Relaxed structures from a DFT study of the reaction Si-O + HF → Si-F + H-O of one molecule with one Si-O bond in amorphous SiOₓ with x = 1.75 (modelled as Si40O70)

They can include metastable forms, forms that only their symmetry keeps from distorting, and reference structures, such as a clean host or a free molecule. Many lattices were held, and may come from another functional. Learned potentials proposed many of the starting structures, and made any amorphous part.

A cell of the film after the reaction (1 F, 1 H, 70 O and 40 Si atoms), relaxed in r2SCAN+rVV10:
112
Lattice="11.6519 -0.2501 0.1872 -0.25 11.7529 0.1363 0.1864 0.1357 11.909" pbc="T T T"
O 3.172 1.769 0.077
O 5.608 2.905 0.168
O 0.553 5.41 0.225
H 8.914 9.792 0.329
O 11.409 2.7 0.565
O 1.976 7.556 0.604
Si 6.482 8.525 0.717
F 10.872 8.496 0.721
O 8.026 3.769 0.922
Si 11.313 4.161 1.284
O 8.02 8.554 1.341
Si 2.813 1.51 1.648
Si 9.126 4.554 1.838
O 1.288 0.969 1.911
O 5.448 8.261 1.939
O 8.803 6.139 2.031
Si 2.097 7.894 2.199
O 2.991 3.003 2.274
Si 8.708 7.669 2.546
O 4.143 10.379 2.505
O 0.276 4.367 2.597
O 1.058 9.087 2.583
Si 4.191 8.787 2.84
Si 4.221 0.134 2.91
Si 0.227 0.721 3.128
O 5.682 0.843 3.094
O 1.665 6.593 3.082
O 10.107 8.255 3.057
O 10.699 1.57 3.297
O 9.115 3.784 3.268
O 11.01 10.727 3.373
Si 11.344 9.152 3.57
Si 3.032 3.73 3.726
Si 1.233 5.134 3.651
O 8.199 1.389 3.781
O 4.425 4.563 3.815
O 7.711 7.801 3.8
Si 9.47 2.379 3.972
Si 6.656 1.415 4.244
O 3.499 0.012 4.383
O 4.469 8.557 4.44
O 6.774 5.473 4.5
O 0.999 0.878 4.553
O 6.291 2.918 4.682
Si 5.658 4.37 4.844
O 3.032 2.555 4.864
O -0.066 9.022 4.939
O 0.404 5.3 5.049
Si 7.151 6.951 5.052
Si 2.5 1.03 5.168
O 9.772 2.775 5.516
O 6.518 0.498 5.561
Si 5.29 8.115 5.789
O 8.318 6.756 6.171
O 5.101 4.6 6.349
O 2.572 5.423 6.427
Si 0.982 5.685 6.52
Si 11.283 8.246 6.627
O 4.411 7.145 6.745
O 0.575 7.217 6.823
O 5.641 9.378 6.758
Si 7.198 0.459 7.032
O 8.718 1.01 7.053
Si 9.609 2.353 7.062
Si 4.047 5.604 7.054
O 8.239 9.252 7.126
Si 9.055 7.821 7.177
O 0.024 9.713 7.435
Si 2.431 0.962 7.47
Si 6.876 9.979 7.635
O 11.064 2.064 7.716
O 2.068 2.552 7.658
O 0.438 4.698 7.686
O 6.331 1.404 8.038
O 8.873 3.475 7.985
O 3.846 0.561 8.137
Si 0.658 3.161 8.154
O 1.28 0.133 8.253
O 4.09 5.269 8.619
Si -0.053 10.738 8.662
Si 5.078 1.121 9.015
O 10.085 11.085 9.056
O 6.677 9.764 9.258
Si 8.829 7.075 9.353
Si 8.887 4.052 9.498
O 9.419 5.573 9.49
O 4.626 2.457 9.763
O 0.699 2.988 9.762
O 7.269 6.98 9.802
O 5.529 0.022 10.129
Si 3.775 5.729 10.126
O 0.218 10.009 10.079
O 7.446 3.906 10.228
O 2.309 6.347 10.189
O 8.172 0.049 10.303
O 9.556 8.126 10.346
O 9.892 3.268 10.463
Si 6.584 10.854 10.47
Si 9.508 11.493 10.518
O 4.785 6.913 10.569
O 0.194 7.566 10.594
O 10.674 0.897 10.997
Si 11.151 2.429 10.984
Si 10.944 8.648 11.032
O 3.816 4.466 11.138
Si 6.307 6.961 11.108
Si 4.372 2.957 11.272
Si 1.351 6.825 11.386
O 9.727 10.235 11.55
Si 7 4.087 11.788
O 6.5 10.113 11.902
O 6.517 5.613 11.988

A cell of the film with the gas or its products, at a minimum along the reaction's path (1 F, 1 H, 70 O and 40 Si atoms), relaxed in r2SCAN+rVV10:
112
Lattice="11.7108 -0.0934 -0.024 -0.0935 11.9076 -0.0671 -0.0239 -0.0672 11.7924" pbc="T T T"
Si 10.554 4.664 0.017
O 1.12 8.386 0.044
Si 7.884 5.967 0.2
O 11.242 6.134 0.184
O 2.171 5.912 0.264
O 0.199 1.223 0.434
Si 8.434 0.323 0.453
O 4.14 4.144 0.454
O 9.016 4.84 0.492
Si 5.747 3.948 0.573
O 6.901 11.504 0.644
O 6.454 5.391 0.677
O 10.617 10.02 0.722
Si 6.294 10.006 0.834
O 11.324 3.635 0.963
O 8.206 7.333 0.972
Si 0.314 2.392 1.538
O 4.836 10.034 1.565
O 8.941 1.003 1.843
O 1.902 2.623 1.772
O 5.967 3.171 2.01
Si 7.723 8.518 1.966
Si 10.484 9.84 2.334
H 6.463 1.513 2.475
O 2.68 8.754 2.618
O 9.055 9.147 2.643
O 0.002 9.02 2.833
Si 3.876 9.854 2.847
O 11.216 1.859 2.857
F 6.376 0.755 3.041
Si 9.948 0.871 3.125
Si 2.774 3.077 3.071
O 6.821 7.871 3.145
O 10.461 11.267 3.106
O 3.174 11.281 3.172
Si 5.039 3.591 3.331
O 2.067 4.466 3.5
Si 1.341 8.446 3.519
O 5.159 5.199 3.576
O 1.102 6.866 3.836
O 2.594 1.849 4.126
O 4.816 9.366 4.086
Si 5.92 8.217 4.449
Si 3.2 0.405 4.492
O 9.139 1.279 4.476
Si 1.871 5.641 4.575
O 5.612 2.894 4.68
Si 4.885 6.169 4.872
O 1.568 9.204 4.908
O 4.688 0.49 5.094
O 3.277 6.259 5.096
O 2.095 11.733 5.534
Si 5.798 1.558 5.608
O 6.931 8.783 5.598
Si 8.092 0.94 5.699
O 1.124 4.882 5.802
O 8.081 11.219 5.772
Si 1.909 10.234 6.073
O 5.487 5.448 6.178
Si 7.233 10.072 6.531
O 3.282 9.708 6.765
O 5.8 10.719 6.903
O 8.573 1.678 7.099
O 0.672 10.284 7.098
O 5.328 1.845 7.17
O 7.229 3.925 7.382
Si 0.958 4.486 7.37
Si 6.271 5.207 7.541
O 0.91 7.698 7.526
O 11.137 3.946 7.616
Si 4.447 10.322 7.685
O 1.813 3.206 7.946
O 7.148 6.524 7.893
O 8.017 9.688 7.881
Si 0.362 9.104 8.144
Si 8.206 2.872 8.179
O 3.908 11.709 8.321
Si 1.52 6.459 8.384
O 10.501 8.941 8.357
O 3.146 6.591 8.496
Si 4.79 1.204 8.561
O 9.605 5.799 8.564
Si 10.017 4.226 8.745
O 5.223 4.956 8.755
O 4.859 9.223 8.774
Si 8.99 8.919 8.915
Si 8.338 6.727 8.985
O 3.763 2.198 9.298
Si 2.194 2.549 9.388
O 1.215 9.413 9.466
O 6.038 0.96 9.575
Si 4.185 5.904 9.562
O 1.326 1.243 9.813
O 0.894 6.573 9.875
Si 7.112 2.06 10.124
O 10.583 4.054 10.273
O 4.967 7.121 10.304
Si 4.786 8.726 10.298
O 10.953 11.381 10.309
O 7.806 6.161 10.407
O 8.992 9.629 10.376
O 2.037 3.65 10.581
O 3.382 9.166 10.947
Si 0.68 0.296 10.962
Si 1.812 9.494 10.954
O 8.216 1.397 11.109
O 6.302 3.1 11.091
O 6.004 9.349 11.135
Si 3.049 4.763 11.224
Si 9.826 10.69 11.28
O 1.59 11.029 11.435
Si 0.916 6.748 11.481

A cell of the film with the gas or its products, at a minimum along the reaction's path (1 F, 1 H, 70 O and 40 Si atoms), relaxed in r2SCAN+rVV10:
112
Lattice="11.7108 -0.0934 -0.024 -0.0935 11.9076 -0.0671 -0.0239 -0.0672 11.7924" pbc="T T T"
Si 10.56 4.698 0.023
O 1.131 8.43 0.027
Si 7.882 5.982 0.187
O 11.221 6.183 0.183
O 2.14 5.943 0.262
O 0.176 1.289 0.426
O 4.125 4.189 0.433
Si 8.399 0.329 0.517
Si 5.733 3.98 0.544
O 9.007 4.844 0.46
O 6.441 5.427 0.641
O 10.623 10.066 0.726
Si 6.275 9.961 0.85
O 6.866 11.513 0.869
O 11.33 3.693 0.997
O 8.232 7.324 0.992
Si 0.32 2.438 1.547
O 4.817 9.949 1.567
O 1.912 2.655 1.761
O 8.943 0.997 1.895
O 5.972 3.204 1.955
Si 7.728 8.508 1.971
Si 10.487 9.856 2.335
H 6.827 11.738 2.518
O 2.651 8.717 2.602
O 9.044 9.186 2.623
O -0.022 8.995 2.823
O 11.229 1.88 2.863
Si 3.853 9.799 2.852
Si 2.81 3.08 3.057
O 3.169 11.243 3.141
O 10.5 11.275 3.123
Si 9.98 0.877 3.159
O 6.829 7.877 3.157
Si 5.094 3.577 3.292
F 6.857 11.448 3.43
O 2.106 4.462 3.515
Si 1.319 8.433 3.516
O 5.177 5.186 3.584
O 1.096 6.859 3.851
O 2.61 1.829 4.084
O 4.77 9.307 4.101
Si 3.243 0.396 4.441
O 9.195 1.278 4.522
Si 5.928 8.211 4.465
O 5.723 2.868 4.613
Si 1.892 5.643 4.577
O 4.77 0.506 4.933
Si 4.906 6.153 4.877
O 1.556 9.23 4.883
O 3.295 6.27 5.094
O 2.193 11.736 5.536
Si 5.842 1.549 5.57
O 6.938 8.811 5.597
Si 8.136 0.938 5.734
O 1.129 4.9 5.802
O 8.153 11.232 5.884
Si 1.926 10.242 6.056
O 5.492 5.418 6.185
Si 7.223 10.094 6.545
O 3.273 9.675 6.767
O 5.773 10.755 6.841
O 8.593 1.713 7.123
O 5.279 1.83 7.102
O 0.681 10.328 7.069
Si 0.956 4.524 7.37
O 7.197 3.92 7.456
O 0.862 7.74 7.523
O 11.137 3.976 7.619
Si 6.264 5.224 7.562
Si 4.443 10.333 7.651
O 1.813 3.245 7.934
O 7.168 6.532 7.877
O 7.913 9.69 7.943
Si 0.32 9.161 8.114
Si 8.22 2.885 8.217
O 10.45 9.045 8.286
O 3.89 11.711 8.292
Si 1.496 6.511 8.381
Si 4.766 1.214 8.515
O 3.119 6.677 8.51
O 9.622 5.822 8.586
O 4.9 9.251 8.739
Si 10.031 4.249 8.763
O 5.198 5.038 8.77
Si 8.967 8.949 8.913
Si 8.348 6.751 8.977
O 3.744 2.204 9.263
Si 2.183 2.581 9.373
O 6.02 0.984 9.526
O 1.138 9.466 9.459
Si 4.16 5.985 9.575
O 1.291 1.289 9.798
O 0.864 6.611 9.871
Si 7.082 2.07 10.127
O 10.618 4.072 10.285
O 4.941 7.2 10.331
Si 4.777 8.805 10.272
O 10.891 11.454 10.324
O 7.8 6.214 10.402
O 8.995 9.633 10.389
O 2.04 3.685 10.562
O 3.363 9.274 10.876
Si 1.782 9.553 10.926
Si 0.639 0.354 10.954
O 6.265 3.147 11.037
O 5.992 9.469 11.101
O 8.106 1.37 11.171
Si 3.032 4.81 11.215
Si 9.797 10.714 11.295
O 1.544 11.081 11.419
Si 0.898 6.792 11.476

A cell of the film with the gas or its products, at a minimum along the reaction's path (1 F, 1 H, 70 O and 40 Si atoms), relaxed in r2SCAN+rVV10:
112
Lattice="11.7108 -0.0934 -0.024 -0.0935 11.9076 -0.0671 -0.0239 -0.0672 11.7924" pbc="T T T"
Si 10.579 4.672 -0.007
Si 7.88 5.963 0.115
O 1.244 8.335 0.121
O 11.284 6.128 0.206
O 2.207 5.833 0.278
O 0.236 1.255 0.379
O 4.186 4.106 0.415
O 9.025 4.855 0.407
Si 8.394 0.276 0.522
Si 5.796 3.934 0.527
O 6.463 5.399 0.636
O 10.687 10.024 0.659
O 8.217 7.347 0.848
Si 6.219 9.982 0.783
O 6.858 11.478 0.767
O 11.291 3.629 0.967
Si 0.322 2.396 1.504
O 4.761 9.943 1.519
O 1.91 2.678 1.712
O 8.968 0.928 1.893
Si 7.703 8.502 1.861
O 6.032 3.179 1.961
Si 10.503 9.808 2.264
O 9.021 9.195 2.504
O 2.664 8.75 2.731
O 11.267 1.814 2.828
O -0.038 8.911 2.772
Si 3.893 9.82 2.876
Si 2.784 3.045 3.026
Si 10.019 0.808 3.135
O 6.879 7.8 3.076
O 10.548 11.208 3.08
Si 5.064 3.538 3.213
O 3.25 11.264 3.217
O 2.185 4.461 3.507
Si 1.284 8.408 3.544
O 5.165 5.134 3.555
F 6.112 0.863 3.752
O 1.13 6.815 3.834
O 4.904 9.306 4.05
O 2.535 1.826 4.054
Si 6.019 8.169 4.4
Si 3.085 0.388 4.515
O 9.271 1.196 4.52
Si 1.932 5.625 4.579
O 5.634 2.949 4.751
Si 4.937 6.132 4.838
O 1.352 9.139 4.965
O 3.341 6.257 5.107
O 4.412 0.544 5.38
Si 5.889 1.282 5.397
H 5.662 3.688 5.42
O 1.837 11.697 5.395
O 7.053 8.722 5.531
Si 8.203 0.862 5.731
O 1.176 4.875 5.796
O 8.24 11.136 5.841
Si 1.8 10.231 6.043
O 5.57 5.254 6.082
Si 7.277 10.017 6.49
O 3.259 9.772 6.597
O 5.808 10.665 6.677
O 8.663 1.646 7.114
O 5.586 1.766 7.07
O 0.705 10.305 7.21
O 7.282 3.902 7.421
Si 0.963 4.479 7.359
Si 6.316 5.174 7.524
Si 4.46 10.338 7.507
O 11.135 3.953 7.572
O 0.875 7.697 7.569
O 7.17 6.519 7.791
O 1.806 3.186 7.898
O 7.859 9.645 7.942
O 10.375 8.951 8.149
Si 8.254 2.815 8.196
Si 0.259 9.088 8.153
O 3.987 11.714 8.194
Si 4.899 1.2 8.419
Si 1.511 6.449 8.397
O 9.613 5.787 8.547
O 3.14 6.587 8.459
O 4.87 9.224 8.597
Si 10.04 4.214 8.733
O 5.225 4.996 8.698
Si 8.333 6.71 8.93
Si 8.941 8.909 8.885
O 3.83 2.201 9.109
Si 2.266 2.513 9.308
Si 4.198 5.94 9.532
O 6.051 0.939 9.553
O 0.88 9.338 9.602
O 1.401 1.211 9.767
O 0.95 6.546 9.912
Si 7.136 2.009 10.123
Si 4.758 8.795 10.143
O 10.657 4.074 10.248
O 4.973 7.19 10.226
O 7.744 6.116 10.318
O 9.04 9.61 10.342
O 10.913 11.456 10.286
O 2.132 3.611 10.509
O 3.308 9.21 10.695
Si 0.687 0.306 10.914
Si 1.746 9.475 10.943
O 6.346 3.124 11.023
O 5.917 9.476 11.03
O 8.173 1.345 11.172
Si 3.099 4.735 11.191
Si 9.825 10.7 11.26
O 1.561 11.017 11.41
Si 0.976 6.714 11.519

A cell of the film after the reaction (1 F, 1 H, 70 O and 40 Si atoms), relaxed in r2SCAN+rVV10:
112
Lattice="11.7108 -0.0934 -0.024 -0.0935 11.9076 -0.0671 -0.0239 -0.0672 11.7924" pbc="T T T"
Si 10.588 4.679 -0.007
Si 7.88 5.967 0.105
O 1.276 8.328 0.146
O 11.297 6.132 0.21
O 2.219 5.819 0.294
O 0.247 1.261 0.381
O 4.196 4.095 0.412
O 9.033 4.867 0.397
Si 8.389 0.259 0.522
Si 5.806 3.927 0.527
O 6.47 5.394 0.632
O 10.695 10.019 0.651
O 8.211 7.355 0.835
Si 6.189 9.985 0.777
O 6.847 11.474 0.768
O 11.291 3.634 0.971
Si 0.325 2.401 1.507
O 4.733 9.95 1.519
O 1.911 2.688 1.718
Si 7.687 8.506 1.846
O 8.966 0.916 1.891
O 6.035 3.175 1.964
Si 10.497 9.807 2.256
O 9.003 9.215 2.48
O 11.265 1.814 2.825
O 2.648 8.77 2.768
O -0.057 8.9 2.777
Si 3.884 9.832 2.89
Si 2.783 3.053 3.033
Si 10.019 0.804 3.131
O 6.878 7.796 3.068
O 10.552 11.205 3.075
Si 5.067 3.535 3.215
O 3.253 11.279 3.238
O 2.19 4.475 3.508
O 5.167 5.13 3.559
Si 1.263 8.419 3.568
F 6.106 0.814 3.774
O 1.126 6.825 3.858
O 4.912 9.308 4.045
O 2.518 1.838 4.062
Si 6.023 8.167 4.394
Si 3.072 0.404 4.532
O 9.275 1.194 4.518
Si 1.936 5.631 4.588
O 5.651 2.938 4.744
Si 4.942 6.129 4.842
O 1.298 9.157 4.99
O 3.347 6.261 5.113
O 4.392 0.576 5.403
Si 5.893 1.271 5.407
H 5.684 3.677 5.413
O 1.823 11.707 5.408
O 7.061 8.722 5.522
Si 8.21 0.86 5.731
O 1.183 4.874 5.802
O 8.254 11.134 5.842
O 5.576 5.247 6.083
Si 1.794 10.241 6.056
Si 7.281 10.018 6.48
O 3.269 9.776 6.564
O 5.812 10.675 6.65
O 8.676 1.644 7.114
O 5.607 1.759 7.081
O 0.749 10.318 7.267
O 7.29 3.898 7.424
Si 0.965 4.479 7.363
Si 6.324 5.17 7.524
Si 4.467 10.337 7.483
O 11.138 3.947 7.574
O 0.881 7.704 7.591
O 7.18 6.515 7.78
O 1.814 3.188 7.899
O 7.84 9.644 7.941
O 10.358 8.964 8.085
Si 8.259 2.808 8.198
Si 0.244 9.089 8.165
O 3.995 11.705 8.187
Si 4.905 1.191 8.423
Si 1.518 6.447 8.405
O 3.148 6.573 8.446
O 9.621 5.782 8.551
O 4.883 9.217 8.566
Si 10.046 4.209 8.737
O 5.238 4.997 8.704
Si 8.34 6.709 8.922
Si 8.943 8.909 8.861
O 3.834 2.192 9.107
Si 2.271 2.512 9.308
Si 4.203 5.938 9.53
O 6.051 0.929 9.562
O 0.772 9.311 9.655
O 1.401 1.213 9.764
O 0.983 6.541 9.928
Si 7.142 1.997 10.124
Si 4.739 8.801 10.114
O 10.671 4.075 10.249
O 4.965 7.199 10.22
O 7.741 6.124 10.309
O 9.061 9.601 10.321
O 10.902 11.477 10.289
O 2.141 3.608 10.509
O 3.268 9.212 10.612
Si 0.684 0.312 10.912
Si 1.72 9.469 10.94
O 6.36 3.116 11.026
O 5.874 9.497 11.022
O 8.179 1.329 11.17
Si 3.108 4.73 11.194
Si 9.827 10.693 11.254
O 1.555 11.016 11.399
Si 0.997 6.711 11.536

A cell of the film after the gas was taken out (70 O and 40 Si atoms), relaxed in r2SCAN+rVV10:
110
Lattice="11.7108 -0.0934 -0.024 -0.0935 11.9076 -0.0671 -0.0239 -0.0672 11.7924" pbc="T T T"
Si 10.562 4.686 0.026
O 1.148 8.411 0.028
Si 7.89 5.984 0.19
O 11.223 6.171 0.186
O 2.136 5.915 0.256
O 0.189 1.277 0.432
O 4.128 4.177 0.435
Si 8.364 0.298 0.549
Si 5.737 3.972 0.54
O 9.008 4.837 0.457
O 6.445 5.42 0.62
O 10.606 10.033 0.739
Si 6.282 9.955 0.879
O 6.85 11.482 0.854
O 11.335 3.681 0.998
O 8.241 7.31 1.02
Si 0.326 2.427 1.55
O 4.809 9.907 1.566
O 1.917 2.64 1.774
O 8.945 0.977 1.907
O 5.981 3.216 1.96
Si 7.733 8.492 1.999
Si 10.489 9.838 2.351
O 2.661 8.661 2.615
O 9.046 9.172 2.666
O -0.014 8.982 2.84
Si 3.849 9.759 2.846
O 11.237 1.87 2.868
Si 2.818 3.058 3.069
O 3.147 11.196 3.128
O 10.511 11.262 3.132
Si 9.99 0.865 3.155
O 6.84 7.846 3.185
Si 5.093 3.583 3.289
O 2.103 4.432 3.539
Si 1.324 8.41 3.531
O 5.156 5.192 3.58
O 1.09 6.839 3.876
O 2.648 1.79 4.088
O 4.791 9.31 4.099
Si 3.304 0.359 4.414
O 9.206 1.267 4.524
Si 5.92 8.185 4.477
O 5.713 2.894 4.627
Si 1.882 5.617 4.596
O 4.875 0.475 4.79
Si 4.891 6.137 4.889
O 1.589 9.224 4.885
O 3.283 6.241 5.125
Si 5.851 1.548 5.538
O 6.926 8.782 5.617
O 2.337 11.699 5.575
Si 8.141 0.939 5.729
O 1.108 4.875 5.811
O 8.095 11.216 5.795
Si 1.984 10.212 6.071
O 5.505 5.402 6.183
Si 7.212 10.083 6.537
O 3.296 9.597 6.811
O 5.764 10.736 6.846
O 8.586 1.676 7.137
O 5.233 1.756 7.056
O 0.724 10.325 7.065
Si 0.943 4.504 7.379
O 7.181 3.88 7.463
O 0.862 7.73 7.52
O 11.125 3.951 7.624
Si 6.265 5.199 7.566
Si 4.459 10.284 7.684
O 1.801 3.228 7.943
O 7.174 6.504 7.881
O 7.947 9.722 7.92
Si 0.337 9.16 8.106
Si 8.216 2.859 8.232
O 10.465 9.055 8.266
O 3.891 11.657 8.323
Si 1.489 6.497 8.379
Si 4.756 1.172 8.5
O 3.113 6.653 8.505
O 9.624 5.81 8.587
Si 10.024 4.235 8.769
O 5.192 5.016 8.766
O 4.959 9.217 8.767
Si 8.983 8.955 8.896
Si 8.357 6.752 8.971
O 3.738 2.171 9.239
Si 2.179 2.548 9.373
O 6.025 0.972 9.496
O 1.144 9.45 9.46
Si 4.146 5.954 9.57
O 1.287 1.256 9.796
O 0.859 6.601 9.869
Si 7.081 2.041 10.139
O 10.617 4.06 10.287
O 4.92 7.158 10.346
Si 4.796 8.766 10.299
O 10.883 11.438 10.346
O 7.82 6.244 10.41
O 9.004 9.618 10.38
O 2.042 3.641 10.573
O 3.375 9.267 10.866
Si 1.793 9.537 10.926
Si 0.636 0.331 10.963
O 6.256 3.124 11.035
O 6.014 9.39 11.144
O 8.094 1.343 11.189
Si 3.027 4.779 11.213
Si 9.781 10.699 11.313
O 1.544 11.06 11.427
Si 0.901 6.776 11.475
